Relaxed crystal structures

NiGaCrO4 (P4122), relaxed in r2SCAN+U:
{"group": "P4_122", "cell": {"a": 5.854, "c": 8.258}, "sites": [["Ni", "4a", 0, 0.247, 0], ["Ga", "4c", 0.2503, 0.2503, 0.375], ["Cr", "4b", 0.5, 0.2481, 0], ["O", "8d", 0.0121, 0.2583, 0.7508], ["O", "8d", 0.2579, 0.4904, 0.9912]]}

CaNiGe2O6 (C2/c), relaxed in r2SCAN+U:
{"group": "C2/c", "cell": {"a": 10.123, "b": 8.917, "c": 5.414, "beta": 105.36}, "sites": [["Ca", "4e", 0, 0.1973, 0.25], ["Ni", "4e", 0, 0.5877, 0.25], ["Ge", "8f", 0.2152, 0.0987, 0.7763], ["O", "8f", 0.108, 0.4098, 0.1328], ["O", "8f", 0.1371, 0.2645, 0.6587], ["O", "8f", 0.1402, 0.0299, 0.0183]]}

BaDy2NiO5 (Immm), relaxed in HSE06:
{"group": "Immm", "cell": {"a": 3.759, "b": 5.746, "c": 11.31}, "sites": [["Ba", "2a", 0, 0, 0], ["Dy", "4j", 0.5, 0, 0.2973], ["Ni", "2c", 0.5, 0.5, 0], ["O", "2d", 0.5, 0, 0.5], ["O", "8l", 0, 0.2397, 0.3507]]}

BaY2NiO5 (Immm), relaxed in r2SCAN+U:
{"group": "Immm", "cell": {"a": 3.772, "b": 5.761, "c": 11.347}, "sites": [["Ba", "2a", 0, 0, 0], ["Y", "4j", 0.5, 0, 0.297], ["Ni", "2c", 0.5, 0.5, 0], ["O", "2d", 0.5, 0, 0.5], ["O", "8l", 0, 0.2404, 0.3508]]}

BaDy2NiO5 (Pnma), relaxed in r2SCAN+U:
{"group": "Pnma", "cell": {"a": 12.278, "b": 5.689, "c": 7.011}, "sites": [["Ba", "4c", 0.0953, 0.25, 0.0773], ["Dy", "4c", 0.2078, 0.25, 0.6235], ["Dy", "4c", 0.4257, 0.25, 0.9004], ["Ni", "4c", 0.3432, 0.25, 0.3053], ["O", "4c", 0.3968, 0.25, 0.5734], ["O", "8d", 0.0646, 0.505, 0.6706], ["O", "8d", 0.2253, 0.0016, 0.3628]]}
